Relaxed structures from a DFT study of CH3C(C)CH3 adsorbed on Si-terminated TaSi2(10-12)

They can include metastable forms and reference structures, such as a clean host or a free molecule. Learned potentials proposed many of the starting structures, and made any amorphous part.

A slab (C4H6Si60Ta27), relaxed in rev-vdW-DF2 with the first 45 atoms held:
97
Lattice="14.3049 0 0 -4.6427 10.6756 0 0 0 25" pbc="T T F"
Si 10.787 1.638 6
Si 6.519 2.264 6.038
Si -0.298 5.197 6
Si 9.74 5.822 6.038
Si 2.923 8.755 6
Si -1.344 9.381 6.038
Si 13.721 0.529 6.488
Si 2.636 4.087 6.488
Si 5.857 7.646 6.488
Ta 8.317 0.564 6.88
Si 4.068 1.101 6.86
Ta 11.538 4.123 6.88
Si 7.289 4.66 6.86
Ta 0.454 7.681 6.88
Si 10.509 8.218 6.86
Ta 0.257 3.004 7.31
Ta 3.478 6.563 7.31
Ta 6.698 10.121 7.31
Ta 1.67 0.107 7.74
Ta 4.891 3.665 7.74
Ta 8.112 7.224 7.74
Si 9.069 3.049 7.759
Si -2.015 6.607 7.759
Si 1.205 10.166 7.759
Si 12.182 1.921 8.132
Si 1.098 5.48 8.132
Si 4.319 9.038 8.132
Si 6.761 2.045 8.581
Si 2.493 2.671 8.62
Si 9.981 5.604 8.581
Si 5.714 6.229 8.62
Si -1.103 9.162 8.581
Si 8.935 9.788 8.62
Si 9.695 0.936 9.069
Si -1.389 4.494 9.069
Si 1.831 8.053 9.069
Si 0.042 1.508 9.442
Si 3.263 5.067 9.442
Si 6.483 8.625 9.442
Ta 4.291 0.971 9.461
Ta 7.512 4.53 9.461
Ta 10.733 8.088 9.461
Ta 10.536 3.411 9.891
Ta -0.548 6.97 9.891
Ta 2.672 10.528 9.891
Ta 11.952 0.515 10.302
Si 5.053 3.443 10.347
Ta 0.863 4.065 10.292
Si 8.271 6.998 10.316
Ta 4.086 7.632 10.287
Si -2.824 10.553 10.308
Si 8.184 2.316 10.688
Si 11.403 5.879 10.694
Si 0.316 9.435 10.683
Si 2.716 2.46 11.233
Si 12.78 3.082 11.173
Si 5.932 6.031 11.236
Si 1.705 6.61 11.157
Si 9.144 9.569 11.249
Si 4.912 10.202 11.168
Si 5.643 1.361 11.713
Si 8.881 4.883 11.701
Si -2.212 8.453 11.706
Ta 0.286 1.401 12.026
Ta 6.722 8.538 12.02
Ta 3.539 4.944 12.102
Si 10.403 1.922 12.209
Si -0.673 5.474 12.207
Si 2.524 9.058 12.184
Ta 3.327 0.181 12.377
Ta 9.781 7.341 12.385
Ta 6.522 3.82 12.472
Ta 7.909 0.926 12.833
Ta 11.133 4.473 12.845
Ta 0.058 8.021 12.826
Si 12.215 0.267 12.943
Si 1.122 3.826 12.926
Si 4.273 7.458 12.9
Si 7.474 6.272 13.163
Si -3.723 9.765 13.233
Si 3.938 2.443 13.348
Si 12.764 2.647 13.573
Si 8.875 3.307 13.628
Si 1.737 6.244 13.584
Si -2.2 6.861 13.62
Si 4.914 9.786 13.579
Si 1.018 10.395 13.624
C 4.681 4.053 13.821
H 5.293 6.508 14.938
C 5.456 4.322 14.957
H 5.9 2.236 15.431
C 5.506 5.675 15.62
C 5.853 3.221 15.912
H 6.465 5.856 16.127
H 6.827 3.427 16.383
H 4.718 5.686 16.397
H 5.104 3.179 16.726

A slab (C4H6Si60Ta27), relaxed in rev-vdW-DF2 with the first 45 atoms held:
97
Lattice="14.3049 0 0 -4.6427 10.6756 0 0 0 25" pbc="T T F"
Si 10.787 1.638 6
Si 6.519 2.264 6.038
Si -0.298 5.197 6
Si 9.74 5.822 6.038
Si 2.923 8.755 6
Si -1.344 9.381 6.038
Si 13.721 0.529 6.488
Si 2.636 4.087 6.488
Si 5.857 7.646 6.488
Ta 8.317 0.564 6.88
Si 4.068 1.101 6.86
Ta 11.538 4.123 6.88
Si 7.289 4.66 6.86
Ta 0.454 7.681 6.88
Si 10.509 8.218 6.86
Ta 0.257 3.004 7.31
Ta 3.478 6.563 7.31
Ta 6.698 10.121 7.31
Ta 1.67 0.107 7.74
Ta 4.891 3.665 7.74
Ta 8.112 7.224 7.74
Si 9.069 3.049 7.759
Si -2.015 6.607 7.759
Si 1.205 10.166 7.759
Si 12.182 1.921 8.132
Si 1.098 5.48 8.132
Si 4.319 9.038 8.132
Si 6.761 2.045 8.581
Si 2.493 2.671 8.62
Si 9.981 5.604 8.581
Si 5.714 6.229 8.62
Si -1.103 9.162 8.581
Si 8.935 9.788 8.62
Si 9.695 0.936 9.069
Si -1.389 4.494 9.069
Si 1.831 8.053 9.069
Si 0.042 1.508 9.442
Si 3.263 5.067 9.442
Si 6.483 8.625 9.442
Ta 4.291 0.971 9.461
Ta 7.512 4.53 9.461
Ta 10.733 8.088 9.461
Ta 10.536 3.411 9.891
Ta -0.548 6.97 9.891
Ta 2.672 10.528 9.891
Ta 11.945 0.515 10.303
Si 5.05 3.469 10.309
Ta 0.87 4.073 10.307
Si 8.268 7.001 10.312
Ta 4.088 7.644 10.301
Si -2.816 10.556 10.312
Si 8.177 2.326 10.697
Si 11.397 5.883 10.696
Si 0.314 9.439 10.697
Si 12.767 3.083 11.167
Si 5.925 6.022 11.246
Si 1.682 6.628 11.229
Si 4.912 10.204 11.171
Si 2.699 2.469 11.325
Si 9.129 9.566 11.262
Si 5.64 1.349 11.721
Si 8.858 4.931 11.72
Si -2.214 8.469 11.734
Ta 0.267 1.394 12
Ta 3.509 4.979 11.963
Ta 6.711 8.522 12.036
Si 10.381 1.933 12.199
Si -0.698 5.511 12.224
Si 2.509 9.099 12.176
Ta 3.314 0.21 12.379
Ta 6.541 3.785 12.385
Ta 9.759 7.345 12.392
Ta 7.894 0.939 12.847
Ta 11.122 4.479 12.836
Ta 0.072 8.033 12.839
Si 12.195 0.289 12.941
Si 4.251 7.463 12.941
Si 0.895 3.786 12.962
Si -3.712 9.787 13.237
Si 7.333 6.217 13.253
Si 4.145 2.782 13.37
Si 12.791 2.666 13.581
Si 8.858 3.334 13.619
Si -2.217 6.877 13.641
Si 4.915 9.815 13.581
Si 0.973 10.454 13.645
Si 1.996 6.377 13.746
C 2.345 4.49 13.899
C 3.115 3.628 14.894
H 1.602 2.06 15.141
H 4.738 5.079 15.185
C 2.264 2.696 15.746
C 4.077 4.425 15.773
H 2.903 2.036 16.355
H 1.633 3.29 16.432
H 4.709 3.755 16.376
H 3.493 5.057 16.467

A slab (C4H6Si60Ta27), relaxed in rev-vdW-DF2 with the first 45 atoms held:
97
Lattice="14.3049 0 0 -4.6427 10.6756 0 0 0 25" pbc="T T F"
Si 10.787 1.638 6
Si 6.519 2.264 6.038
Si -0.298 5.197 6
Si 9.74 5.822 6.038
Si 2.923 8.755 6
Si -1.344 9.381 6.038
Si 13.721 0.529 6.488
Si 2.636 4.087 6.488
Si 5.857 7.646 6.488
Ta 8.317 0.564 6.88
Si 4.068 1.101 6.86
Ta 11.538 4.123 6.88
Si 7.289 4.66 6.86
Ta 0.454 7.681 6.88
Si 10.509 8.218 6.86
Ta 0.257 3.004 7.31
Ta 3.478 6.563 7.31
Ta 6.698 10.121 7.31
Ta 1.67 0.107 7.74
Ta 4.891 3.665 7.74
Ta 8.112 7.224 7.74
Si 9.069 3.049 7.759
Si -2.015 6.607 7.759
Si 1.205 10.166 7.759
Si 12.182 1.921 8.132
Si 1.098 5.48 8.132
Si 4.319 9.038 8.132
Si 6.761 2.045 8.581
Si 2.493 2.671 8.62
Si 9.981 5.604 8.581
Si 5.714 6.229 8.62
Si -1.103 9.162 8.581
Si 8.935 9.788 8.62
Si 9.695 0.936 9.069
Si -1.389 4.494 9.069
Si 1.831 8.053 9.069
Si 0.042 1.508 9.442
Si 3.263 5.067 9.442
Si 6.483 8.625 9.442
Ta 4.291 0.971 9.461
Ta 7.512 4.53 9.461
Ta 10.733 8.088 9.461
Ta 10.536 3.411 9.891
Ta -0.548 6.97 9.891
Ta 2.672 10.528 9.891
Ta 11.959 0.512 10.3
Si 5.047 3.443 10.312
Ta 0.862 4.068 10.298
Si 8.26 7.002 10.301
Ta 4.083 7.634 10.303
Si -2.815 10.567 10.309
Si 8.182 2.326 10.692
Si 11.396 5.878 10.69
Si 0.317 9.438 10.695
Si 12.775 3.074 11.172
Si 5.918 6.015 11.245
Si 1.698 6.646 11.181
Si 4.914 10.205 11.172
Si 2.701 2.461 11.257
Si 9.15 9.57 11.318
Si 5.66 1.368 11.709
Si 8.87 4.92 11.707
Si -2.206 8.457 11.677
Ta 0.28 1.408 12.033
Ta 3.512 4.967 12.029
Ta 6.726 8.53 12.018
Si 10.387 1.933 12.212
Si -0.66 5.469 12.186
Si 2.545 9.036 12.209
Ta 3.348 0.232 12.366
Ta 6.556 3.788 12.38
Ta 9.75 7.318 12.414
Ta 7.915 0.924 12.838
Ta 11.145 4.511 12.839
Ta 0.047 8.029 12.844
Si 12.168 0.297 12.93
Si 1.14 3.808 12.931
Si 4.355 7.381 12.948
Si 4.153 2.665 13.242
Si 7.335 6.228 13.24
Si -3.56 9.843 13.277
Si 12.788 2.692 13.587
Si 8.887 3.331 13.632
Si 1.662 6.192 13.58
Si 4.886 9.753 13.575
Si 1.013 10.419 13.608
Si -2.292 6.997 13.723
C 10.618 8.293 14.367
H 8.67 9.896 15.249
C 9.702 7.986 15.353
H 10.457 5.982 15.763
H 7.7 8.558 15.934
C 8.711 8.99 15.866
H 8.76 6.254 16.237
C 9.755 6.723 16.165
H 9.003 9.282 16.891
H 10.059 6.982 17.195

A slab (C4H6Si60Ta27), relaxed in rev-vdW-DF2 with the first 45 atoms held:
97
Lattice="14.3049 0 0 -4.6427 10.6756 0 0 0 25" pbc="T T F"
Si 10.787 1.638 6
Si 6.519 2.264 6.038
Si -0.298 5.197 6
Si 9.74 5.822 6.038
Si 2.923 8.755 6
Si -1.344 9.381 6.038
Si 13.721 0.529 6.488
Si 2.636 4.087 6.488
Si 5.857 7.646 6.488
Ta 8.317 0.564 6.88
Si 4.068 1.101 6.86
Ta 11.538 4.123 6.88
Si 7.289 4.66 6.86
Ta 0.454 7.681 6.88
Si 10.509 8.218 6.86
Ta 0.257 3.004 7.31
Ta 3.478 6.563 7.31
Ta 6.698 10.121 7.31
Ta 1.67 0.107 7.74
Ta 4.891 3.665 7.74
Ta 8.112 7.224 7.74
Si 9.069 3.049 7.759
Si -2.015 6.607 7.759
Si 1.205 10.166 7.759
Si 12.182 1.921 8.132
Si 1.098 5.48 8.132
Si 4.319 9.038 8.132
Si 6.761 2.045 8.581
Si 2.493 2.671 8.62
Si 9.981 5.604 8.581
Si 5.714 6.229 8.62
Si -1.103 9.162 8.581
Si 8.935 9.788 8.62
Si 9.695 0.936 9.069
Si -1.389 4.494 9.069
Si 1.831 8.053 9.069
Si 0.042 1.508 9.442
Si 3.263 5.067 9.442
Si 6.483 8.625 9.442
Ta 4.291 0.971 9.461
Ta 7.512 4.53 9.461
Ta 10.733 8.088 9.461
Ta 10.536 3.411 9.891
Ta -0.548 6.97 9.891
Ta 2.672 10.528 9.891
Ta 11.952 0.513 10.299
Si 5.05 3.449 10.341
Ta 0.86 4.066 10.289
Si 8.268 6.997 10.314
Ta 4.089 7.639 10.288
Si -2.826 10.552 10.305
Si 8.19 2.309 10.691
Si 11.398 5.88 10.692
Si 0.318 9.432 10.684
Si 2.701 2.457 11.232
Si 12.776 3.079 11.17
Si 5.931 6.03 11.243
Si 1.708 6.611 11.162
Si 4.912 10.201 11.167
Si 9.143 9.572 11.251
Si 5.652 1.366 11.706
Si 8.873 4.89 11.704
Si -2.216 8.454 11.706
Ta 0.284 1.403 12.024
Ta 6.726 8.54 12.018
Ta 3.521 4.957 12.113
Si 10.397 1.93 12.215
Si -0.681 5.48 12.215
Si 2.525 9.06 12.189
Ta 3.325 0.182 12.371
Ta 9.772 7.341 12.381
Ta 6.503 3.819 12.47
Ta 7.909 0.926 12.84
Ta 11.129 4.474 12.838
Ta 0.05 8.03 12.834
Si 12.217 0.27 12.939
Si 1.099 3.846 12.914
Si 4.29 7.474 12.902
Si 7.451 6.261 13.195
Si -3.715 9.771 13.232
Si 4.048 2.442 13.285
Si 12.767 2.655 13.574
Si 8.859 3.323 13.635
Si 1.746 6.276 13.579
Si -2.214 6.868 13.624
Si 4.94 9.814 13.578
Si 1.01 10.409 13.63
C 4.814 4.016 13.897
C 4.34 4.654 15.04
H 5.803 6.261 15.053
H 2.633 3.337 15.372
C 4.999 5.84 15.671
C 3.277 4.045 15.914
H 4.268 6.628 15.916
H 2.649 4.811 16.396
H 5.448 5.516 16.629
H 3.778 3.484 16.725

A slab (C4H6Si60Ta27), relaxed in rev-vdW-DF2 with the first 45 atoms held:
97
Lattice="14.3049 0 0 -4.6427 10.6756 0 0 0 25" pbc="T T F"
Si 10.787 1.638 6
Si 6.519 2.264 6.038
Si -0.298 5.197 6
Si 9.74 5.822 6.038
Si 2.923 8.755 6
Si -1.344 9.381 6.038
Si 13.721 0.529 6.488
Si 2.636 4.087 6.488
Si 5.857 7.646 6.488
Ta 8.317 0.564 6.88
Si 4.068 1.101 6.86
Ta 11.538 4.123 6.88
Si 7.289 4.66 6.86
Ta 0.454 7.681 6.88
Si 10.509 8.218 6.86
Ta 0.257 3.004 7.31
Ta 3.478 6.563 7.31
Ta 6.698 10.121 7.31
Ta 1.67 0.107 7.74
Ta 4.891 3.665 7.74
Ta 8.112 7.224 7.74
Si 9.069 3.049 7.759
Si -2.015 6.607 7.759
Si 1.205 10.166 7.759
Si 12.182 1.921 8.132
Si 1.098 5.48 8.132
Si 4.319 9.038 8.132
Si 6.761 2.045 8.581
Si 2.493 2.671 8.62
Si 9.981 5.604 8.581
Si 5.714 6.229 8.62
Si -1.103 9.162 8.581
Si 8.935 9.788 8.62
Si 9.695 0.936 9.069
Si -1.389 4.494 9.069
Si 1.831 8.053 9.069
Si 0.042 1.508 9.442
Si 3.263 5.067 9.442
Si 6.483 8.625 9.442
Ta 4.291 0.971 9.461
Ta 7.512 4.53 9.461
Ta 10.733 8.088 9.461
Ta 10.536 3.411 9.891
Ta -0.548 6.97 9.891
Ta 2.672 10.528 9.891
Ta 11.947 0.516 10.296
Si 5.045 3.44 10.309
Ta 0.863 4.064 10.327
Si 8.272 7.005 10.309
Ta 4.088 7.639 10.299
Si -2.823 10.567 10.317
Si 8.179 2.32 10.691
Si 11.392 5.881 10.688
Si 0.319 9.436 10.689
Si 12.774 3.073 11.192
Si 5.927 6.018 11.248
Si 1.697 6.641 11.162
Si 4.912 10.196 11.16
Si 2.706 2.45 11.255
Si 9.135 9.587 11.281
Si 5.658 1.351 11.695
Si 8.86 4.922 11.712
Si -2.222 8.475 11.708
Ta 0.273 1.403 12.031
Ta 3.516 4.973 12.024
Ta 6.719 8.526 12.031
Si 10.339 1.921 12.152
Si -0.729 5.522 12.197
Si 2.536 9.066 12.201
Ta 3.342 0.215 12.38
Ta 6.547 3.785 12.383
Ta 9.767 7.345 12.383
Ta 7.905 0.921 12.839
Ta 11.116 4.477 12.826
Ta 0.045 8.058 12.842
Si 12.165 0.359 12.94
Si 4.347 7.459 12.925
Si 1.176 4.134 12.957
Si 4.204 2.664 13.207
Si 7.366 6.228 13.236
Si -3.687 9.775 13.247
Si 12.764 2.669 13.636
Si 8.868 3.317 13.628
Si 1.961 6.53 13.59
Si -2.218 6.878 13.643
Si 5.003 9.885 13.579
Si 0.997 10.449 13.632
C 0.356 2.817 14.028
C 0.814 2.34 15.244
H 2.42 3.773 15.513
H 13.489 0.919 15.551
H 2.893 2.063 15.604
C 2.092 2.787 15.867
C 0.061 1.338 16.063
H 0.73 0.506 16.347
H -0.271 1.805 17.007
H 2.019 2.792 16.965
